Relaxed structures: P63/mcm Y5Ge3(0001) on R-3 MgTiO3(0001)

1 cell of Y5Ge3(0001) on 3 of MgTiO3(0001), with [2-1-10] along [10-10]; the film is strained by +3.1% and +3.1% in the plane and −2.1% along its normal. The learned potential PET-MAD placed the film on the substrate, for up to three pairs of terminations. DFT then relaxed up to 6 Å on each side of the interface, with the rest of the substrate held and the rest of the film rigid, and the same atoms of each slab alone.

The interface (12 Ge, 24 Mg, 72 O, 24 Ti and 20 Y atoms), relaxed in r2SCAN+rVV10:
152
Lattice="0 8.7375 0 -7.5669 -4.3688 0 0 0 43.2" pbc="T T F"
Mg -5.047 -0.001 7.08
Mg -0.003 -0.001 7.08
Mg -2.525 4.367 7.08
O -5.937 -1.639 7.411
O -3.183 0.048 7.409
O -6.02 1.589 7.409
O -0.976 1.589 7.409
O -3.414 2.729 7.411
O -5.705 4.417 7.409
O -0.661 4.417 7.409
O -3.498 5.957 7.409
O -0.892 7.098 7.411
Ti -2.526 -1.457 8.233
Ti -5.048 2.912 8.233
Ti -0.003 2.912 8.233
Ti -5.048 -2.913 8.742
Ti -2.525 1.456 8.742
Ti -0.003 5.825 8.742
O -6.719 -2.778 9.607
O -4.091 -1.531 9.606
O -6.847 -0.061 9.606
O -1.802 -0.061 9.606
O -4.197 1.591 9.607
O -6.613 2.838 9.606
O -1.569 2.838 9.606
O -4.325 4.308 9.606
O -1.675 5.959 9.607
Mg -5.045 0.001 10.558
Mg -0.001 0.001 10.558
Mg -2.523 4.369 10.558
Mg -2.523 -1.456 11.1
Mg -5.045 2.913 11.1
Mg 0 2.913 11.1
O -5.741 -1.374 12.023
O -3.506 0.084 12.023
O -5.886 1.29 12.023
O -0.842 1.29 12.023
O -3.219 2.995 12.023
O -6.029 4.453 12.023
O -0.984 4.453 12.023
O -3.364 5.659 12.023
O -0.697 7.363 12.023
Ti -5.045 -2.913 12.825
Ti -2.522 1.456 12.825
Ti 0 5.825 12.825
Ti -5.045 0 13.439
Ti 0 0 13.439
Ti -2.522 4.369 13.439
O -6.583 -2.996 14.241
O -4.348 -1.538 14.241
O -6.725 0.166 14.241
O -1.681 0.166 14.241
O -4.061 1.372 14.241
O -6.87 2.83 14.241
O -1.826 2.83 14.241
O -4.203 4.535 14.241
O -1.538 5.741 14.241
Mg -2.522 -1.456 15.137
Mg -5.045 2.913 15.137
Mg 0 2.913 15.137
Mg -5.045 -2.913 15.729
Mg -2.522 1.456 15.729
Mg 0 5.825 15.729
O -6.029 -1.372 16.625
O -3.364 -0.166 16.625
O -5.741 1.538 16.625
O -0.697 1.538 16.625
O -3.506 2.996 16.625
O -5.886 4.203 16.625
O -0.842 4.203 16.625
O -3.219 5.907 16.625
O -0.984 7.365 16.625
Ti -5.045 0 17.427
Ti 0 0 17.427
Ti -2.522 4.369 17.427
Ti -2.522 -1.456 18.041
Ti -5.045 2.913 18.041
Ti 0 2.913 18.041
O -6.87 -2.995 18.843
O -4.203 -1.29 18.843
O -6.583 -0.084 18.843
O -1.538 -0.084 18.843
O -4.348 1.374 18.843
O -6.725 3.078 18.843
O -1.681 3.078 18.843
O -4.061 4.285 18.843
O -1.826 5.743 18.843
Mg -5.049 -2.914 19.73
Mg -7.563 1.454 19.727
Mg -2.521 1.46 19.731
Mg -5.035 0.014 20.319
Mg -7.556 4.357 20.318
Mg -2.538 4.365 20.318
O -5.899 -1.595 21.232
O -3.212 0.094 21.24
O -0.953 1.536 21.239
O -0.717 4.427 21.238
O -3.517 5.905 21.238
O -0.832 7.107 21.226
O -6 1.518 21.292
O -3.359 2.777 21.29
O -5.77 4.439 21.291
Ti -7.565 -1.459 22.045
Ti -2.518 7.272 22.068
Ti -5.045 2.908 22.168
Ti -5.029 -2.881 22.594
Ti -2.513 1.42 22.596
Ti -0.046 5.83 22.587
O -6.704 -2.712 23.522
O -4.098 -1.454 23.486
O -6.927 -0.083 23.521
O -1.742 -0.106 23.483
O -4.07 1.694 23.521
O -6.596 2.674 23.508
O -1.525 2.781 23.523
O -4.481 4.369 23.513
O -1.747 5.923 23.493
Mg -5.093 0.2 24.129
Mg -2.681 4.234 24.135
Mg -7.38 4.299 24.134
Y -2.534 -1.459 25.152
Y -0.004 2.911 25.199
Ge -5.046 -0.492 26.809
Ge -0.421 0.231 26.813
Ge -2.107 4.619 26.809
Y -6.942 1.82 27.085
Y -3.156 1.81 27.105
Y -5.041 5.087 27.085
Y -0.005 2.923 28.427
Y -2.539 7.268 28.425
Ge -5.046 -2.446 29.975
Ge -2.138 1.226 29.977
Y -6.934 3.997 30.038
Ge -0.412 5.586 29.976
Y -5.052 0.737 30.053
Y -3.169 3.996 30.053
Y -0.002 2.906 31.575
Y -2.523 7.275 31.574
Ge -5.042 -0.466 33.133
Ge -0.398 0.225 33.138
Y -6.945 1.809 33.114
Y -3.148 1.814 33.111
Ge -2.12 4.592 33.137
Y -5.045 5.096 33.113
Y -2.531 -1.458 34.871
Y -0.001 2.901 34.874
Ge -5.048 -2.603 36.025
Ge -2.249 1.291 36.027
Ge -0.284 5.656 36.025
Y -5.05 0.54 36.088
Y -7.104 4.09 36.086
Y -2.987 4.097 36.094

The strained slab of P63/mcm Y5Ge3(0001) alone (12 Ge and 20 Y atoms), relaxed in r2SCAN+rVV10:
32
Lattice="0 8.7375 0 -7.5669 -4.3688 0 0 0 24" pbc="T T F"
Y -7.538 -1.447 6.564
Y -2.526 7.237 6.564
Ge -5.044 -0.523 7.932
Ge -0.45 0.249 7.916
Ge -2.078 4.614 7.93
Y -6.988 1.794 8.316
Y -3.1 1.779 8.342
Y -5.056 5.14 8.316
Y -0.005 2.916 9.669
Y -2.535 7.268 9.669
Ge -5.052 -2.445 11.233
Ge -2.131 1.221 11.244
Ge -0.417 5.582 11.233
Y -5.054 0.743 11.324
Y -6.928 3.99 11.31
Y -3.179 3.991 11.324
Y -0.003 2.903 12.845
Y -2.525 7.272 12.844
Ge -5.043 -0.469 14.404
Ge -0.399 0.222 14.408
Y -6.946 1.806 14.384
Y -3.15 1.811 14.382
Ge -2.122 4.589 14.407
Y -5.046 5.093 14.383
Y -2.533 -1.46 16.142
Y -0.002 2.898 16.144
Ge -5.049 -2.606 17.296
Ge -2.25 1.288 17.298
Ge -0.285 5.653 17.295
Y -5.051 0.537 17.358
Y -7.105 4.087 17.357
Y -2.988 4.094 17.364

The interface (12 Ge, 24 Mg, 72 O, 24 Ti and 20 Y atoms), relaxed in r2SCAN+rVV10:
152
Lattice="0 8.7375 0 -7.5669 -4.3688 0 0 0 43.2" pbc="T T F"
Mg -5.047 -0.001 6.592
Mg -0.003 -0.001 6.592
Mg -2.525 4.367 6.592
O -5.937 -1.639 6.924
O -3.183 0.048 6.922
O -6.02 1.589 6.921
O -0.976 1.589 6.921
O -3.414 2.729 6.924
O -5.705 4.417 6.922
O -0.661 4.417 6.922
O -3.498 5.957 6.921
O -0.892 7.098 6.924
Ti -2.526 -1.457 7.746
Ti -5.048 2.912 7.746
Ti -0.003 2.912 7.746
Ti -5.048 -2.913 8.255
Ti -2.525 1.456 8.255
Ti -0.003 5.825 8.255
O -6.719 -2.778 9.12
O -4.091 -1.531 9.119
O -6.847 -0.061 9.118
O -1.802 -0.061 9.118
O -4.197 1.591 9.12
O -6.613 2.838 9.119
O -1.569 2.838 9.119
O -4.325 4.308 9.118
O -1.675 5.959 9.12
Mg -5.045 0.001 10.07
Mg -0.001 0.001 10.07
Mg -2.523 4.369 10.07
Mg -2.523 -1.456 10.612
Mg -5.045 2.913 10.612
Mg 0 2.913 10.612
O -5.741 -1.374 11.536
O -3.506 0.084 11.536
O -5.886 1.29 11.536
O -0.842 1.29 11.536
O -3.219 2.995 11.536
O -6.029 4.453 11.536
O -0.984 4.453 11.536
O -3.364 5.659 11.536
O -0.697 7.363 11.536
Ti -5.045 -2.913 12.338
Ti -2.522 1.456 12.338
Ti 0 5.825 12.338
Ti -5.045 0 12.952
Ti 0 0 12.952
Ti -2.522 4.369 12.952
O -6.583 -2.996 13.754
O -4.348 -1.538 13.754
O -6.725 0.166 13.754
O -1.681 0.166 13.754
O -4.061 1.372 13.754
O -6.87 2.83 13.754
O -1.826 2.83 13.754
O -4.203 4.535 13.754
O -1.538 5.741 13.754
Mg -2.522 -1.456 14.65
Mg -5.045 2.913 14.65
Mg 0 2.913 14.65
Mg -5.045 -2.913 15.241
Mg -2.522 1.456 15.241
Mg 0 5.825 15.241
O -6.029 -1.372 16.137
O -3.364 -0.166 16.137
O -5.741 1.538 16.137
O -0.697 1.538 16.137
O -3.506 2.996 16.137
O -5.886 4.203 16.137
O -0.842 4.203 16.137
O -3.219 5.907 16.137
O -0.984 7.365 16.137
Ti -5.045 0 16.939
Ti 0 0 16.939
Ti -2.522 4.369 16.939
Ti -2.522 -1.456 17.553
Ti -5.045 2.913 17.553
Ti 0 2.913 17.553
O -6.87 -2.995 18.355
O -4.203 -1.29 18.355
O -6.583 -0.084 18.355
O -1.538 -0.084 18.355
O -4.348 1.374 18.355
O -6.725 3.078 18.355
O -1.681 3.078 18.355
O -4.061 4.285 18.355
O -1.826 5.743 18.355
Mg -5.044 -2.912 19.232
Mg -2.522 1.456 19.242
Mg 0 5.825 19.248
Mg -5.045 -0.003 19.806
Mg -7.562 4.368 19.806
Mg -2.522 4.372 19.807
O -5.871 -1.596 20.765
O -3.266 0.087 20.782
O -6.008 1.503 20.788
O -0.963 1.496 20.78
O -3.335 2.785 20.777
O -5.77 4.449 20.771
O -0.739 4.451 20.792
O -3.489 5.884 20.77
O -0.818 7.15 20.782
Ti -7.566 -1.463 21.59
Ti -5.042 2.905 21.588
Ti -2.518 7.278 21.588
Ti -5.048 -2.912 22.09
Ti -2.526 1.455 22.104
Ti -0.004 5.824 22.127
O -6.68 -2.724 23.027
O -4.069 -1.594 23.022
O -6.937 -0.099 23.024
O -1.967 -0.101 23.029
O -4.149 1.75 23.036
O -1.46 2.712 23.032
O -6.543 2.78 23.021
O -4.396 4.315 23.022
O -1.665 6.051 23.028
Mg -0.071 -0.024 23.438
Mg -5.034 0.069 23.439
Mg -2.471 4.319 23.436
Y -7.412 -1.542 24.913
Y -5.05 3.095 24.908
Y -2.679 7.179 24.908
Ge -0.139 -0.081 26.002
Ge -5.05 0.153 26.003
Ge -2.393 4.291 26.001
Y -2.529 1.449 27.131
Y -7.565 1.458 27.132
Y -6.97 -4.024 28.824
Y -5.046 -0.696 28.826
Y -3.116 4.709 28.827
Ge -2.101 -1.213 28.901
Ge -5.048 2.42 28.902
Ge -0.423 3.154 28.883
Y -7.566 1.454 30.417
Y -2.522 1.454 30.416
Y -6.899 -1.845 31.929
Y -5.046 3.682 31.924
Y -3.187 6.893 31.929
Ge -5.046 0.466 32.002
Ge -2.116 4.127 31.998
Ge -0.409 8.495 32.003
Y -7.562 1.446 33.556
Y -2.528 1.454 33.555
Y -5.044 -0.764 34.974
Y -6.915 4.744 34.972
Y -3.177 4.743 34.97
Ge -5.043 2.3 35.287
Ge -0.525 3.21 35.291
Ge -1.997 7.575 35.288
Y -2.524 1.447 36.625
Y -7.561 1.459 36.627

The strained slab of P63/mcm Y5Ge3(0001) alone (12 Ge and 20 Y atoms), relaxed in r2SCAN+rVV10:
32
Lattice="0 8.7375 0 -7.5669 -4.3688 0 0 0 24" pbc="T T F"
Y -7.043 -1.762 6.622
Ge -0.305 -0.177 6.644
Ge -5.047 0.347 6.644
Y -5.044 3.518 6.634
Y -3.049 6.973 6.634
Ge -2.213 4.187 6.662
Y -2.525 1.45 7.799
Y -7.564 1.456 7.799
Y -6.924 -3.998 9.579
Y -5.047 -0.749 9.581
Ge -5.044 2.418 9.608
Ge -0.426 3.155 9.596
Y -3.164 4.736 9.596
Ge -2.097 7.523 9.608
Y -2.525 1.455 11.161
Y -0.001 5.824 11.162
Y -6.902 -1.844 12.675
Ge -5.049 0.467 12.748
Y -5.049 3.683 12.67
Ge -2.119 4.128 12.743
Y -3.189 6.894 12.674
Ge -0.411 8.496 12.749
Y -7.565 1.447 14.301
Y -2.531 1.456 14.3
Y -6.917 -3.993 15.717
Y -5.046 -0.763 15.72
Y -3.179 4.744 15.715
Ge -5.045 2.302 16.032
Ge -0.527 3.211 16.037
Ge -2 7.576 16.033
Y -2.527 1.448 17.371
Y -7.564 1.46 17.373

The interface (12 Ge, 24 Mg, 72 O, 24 Ti and 20 Y atoms), relaxed in r2SCAN+rVV10:
152
Lattice="0 8.7375 0 -7.5669 -4.3688 0 0 0 44.8" pbc="T T F"
Mg -5.047 -0.001 7.291
Mg -0.003 -0.001 7.291
Mg -2.525 4.367 7.291
O -5.937 -1.639 7.623
O -3.183 0.048 7.621
O -6.02 1.589 7.62
O -0.976 1.589 7.62
O -3.414 2.729 7.623
O -5.705 4.417 7.621
O -0.661 4.417 7.621
O -3.498 5.957 7.62
O -0.892 7.098 7.623
Ti -2.526 -1.457 8.445
Ti -5.048 2.912 8.445
Ti -0.003 2.912 8.445
Ti -5.048 -2.913 8.954
Ti -2.525 1.456 8.954
Ti -0.003 5.825 8.954
O -6.719 -2.778 9.819
O -4.091 -1.531 9.818
O -6.847 -0.061 9.818
O -1.802 -0.061 9.818
O -4.197 1.591 9.819
O -6.613 2.838 9.818
O -1.569 2.838 9.818
O -4.325 4.308 9.818
O -1.675 5.959 9.819
Mg -5.045 0.001 10.77
Mg -0.001 0.001 10.77
Mg -2.523 4.369 10.77
Mg -2.523 -1.456 11.311
Mg -5.045 2.913 11.311
Mg 0 2.913 11.311
O -5.741 -1.374 12.235
O -3.506 0.084 12.235
O -5.886 1.29 12.235
O -0.842 1.29 12.235
O -3.219 2.995 12.235
O -6.029 4.453 12.235
O -0.984 4.453 12.235
O -3.364 5.659 12.235
O -0.697 7.363 12.235
Ti -5.045 -2.913 13.037
Ti -2.522 1.456 13.037
Ti 0 5.825 13.037
Ti -5.045 0 13.651
Ti 0 0 13.651
Ti -2.522 4.369 13.651
O -6.583 -2.996 14.453
O -4.348 -1.538 14.453
O -6.725 0.166 14.453
O -1.681 0.166 14.453
O -4.061 1.372 14.453
O -6.87 2.83 14.453
O -1.826 2.83 14.453
O -4.203 4.535 14.453
O -1.538 5.741 14.453
Mg -2.522 -1.456 15.349
Mg -5.045 2.913 15.349
Mg 0 2.913 15.349
Mg -5.045 -2.913 15.94
Mg -2.522 1.456 15.94
Mg 0 5.825 15.94
O -6.029 -1.372 16.836
O -3.364 -0.166 16.836
O -5.741 1.538 16.836
O -0.697 1.538 16.836
O -3.506 2.996 16.836
O -5.886 4.203 16.836
O -0.842 4.203 16.836
O -3.219 5.907 16.836
O -0.984 7.365 16.836
Ti -5.045 0 17.639
Ti 0 0 17.639
Ti -2.522 4.369 17.639
Ti -2.522 -1.456 18.252
Ti -5.045 2.913 18.252
Ti 0 2.913 18.252
O -6.87 -2.995 19.055
O -4.203 -1.29 19.055
O -6.583 -0.084 19.055
O -1.538 -0.084 19.055
O -4.348 1.374 19.055
O -6.725 3.078 19.055
O -1.681 3.078 19.055
O -4.061 4.285 19.055
O -1.826 5.743 19.055
Mg -5.049 -2.914 19.939
Mg -7.563 1.453 19.939
Mg -2.521 1.461 19.939
Mg -7.553 -4.354 20.537
Mg -5.064 0.005 20.537
Mg -2.516 4.349 20.537
O -3.21 0.062 21.405
O -3.493 5.926 21.405
O -0.863 7.118 21.405
O -5.914 -1.585 21.503
O -6.035 1.531 21.462
O -0.938 1.546 21.502
O -3.353 2.745 21.461
O -0.714 4.409 21.503
O -5.746 4.461 21.461
Ti -2.522 7.281 22.186
Ti -5.043 2.912 22.362
Ti 0 2.912 22.42
Ti -7.563 1.462 22.803
Ti -2.527 1.456 22.802
Ti -5.044 5.819 22.802
O -4.172 1.584 23.595
O -6.629 2.82 23.597
O -4.331 4.331 23.595
O -4.07 -1.501 23.665
O -1.788 -0.095 23.667
O -1.71 5.966 23.665
O -6.589 -2.688 23.773
O -6.992 0.008 23.777
O -1.556 2.68 23.773
Mg -5.145 0.074 24.33
Mg -2.536 4.246 24.33
Mg -7.452 4.417 24.335
Y -2.527 -1.457 25.286
Y -7.512 0.776 26.94
Y -1.964 1.84 26.946
Y -5.666 -2.616 26.962
Ge -4.61 0.134 26.959
Ge -2.848 4.683 26.954
Ge -0.109 8.293 26.962
Y -5.046 2.911 28.236
Y -2.523 -1.457 28.459
Y -0.018 0.742 29.949
Ge -2.942 1.249 29.925
Ge -7.53 1.929 29.927
Y -1.88 4.011 29.946
Ge -4.677 5.573 29.93
Y -5.687 -0.374 29.953
Y -2.523 -1.457 31.509
Y -5.045 2.911 31.51
Y -5.696 -2.535 33.031
Y -1.869 1.833 33.028
Y -0.005 5.067 33.031
Ge -4.624 0.198 33.08
Ge -2.91 4.634 33.075
Ge -0.045 8.272 33.075
Y -5.054 2.909 34.527
Y -2.515 -1.451 34.862
Y -5.624 -0.414 35.994
Y -0.07 0.717 35.993
Y -1.882 4.076 35.995
Ge -3.015 1.339 36.147
Ge -7.425 1.932 36.154
Ge -4.702 5.455 36.151
Y -5.043 2.914 37.577

The strained slab of P63/mcm Y5Ge3(0001) alone (12 Ge and 20 Y atoms), relaxed in r2SCAN+rVV10:
32
Lattice="0 8.7375 0 -7.5669 -4.3688 0 0 0 25.6" pbc="T T F"
Y -2.525 -1.445 6.666
Ge -4.584 0.116 8.084
Ge -2.84 4.73 8.063
Ge -0.144 8.289 8.075
Y -5.644 -2.621 8.317
Y -7.511 0.802 8.298
Y -1.981 1.839 8.303
Y -5.05 2.915 9.498
Y -2.52 -1.451 9.761
Ge -2.952 1.25 11.211
Ge -7.533 1.939 11.217
Ge -4.671 5.569 11.218
Y -5.686 -0.365 11.267
Y -0.017 0.744 11.263
Y -1.887 4.013 11.261
Y -2.525 -1.454 12.807
Y -5.047 2.914 12.808
Y -5.698 -2.532 14.33
Y -1.871 1.837 14.326
Y -0.007 5.071 14.329
Ge -4.626 0.202 14.379
Ge -2.912 4.637 14.373
Ge -0.047 8.275 14.373
Y -5.056 2.913 15.826
Y -2.517 -1.447 16.16
Y -5.626 -0.41 17.292
Y -0.072 0.721 17.291
Y -1.883 4.08 17.293
Ge -3.017 1.342 17.445
Ge -4.704 5.459 17.449
Ge -7.427 1.936 17.452
Y -5.045 2.917 18.876
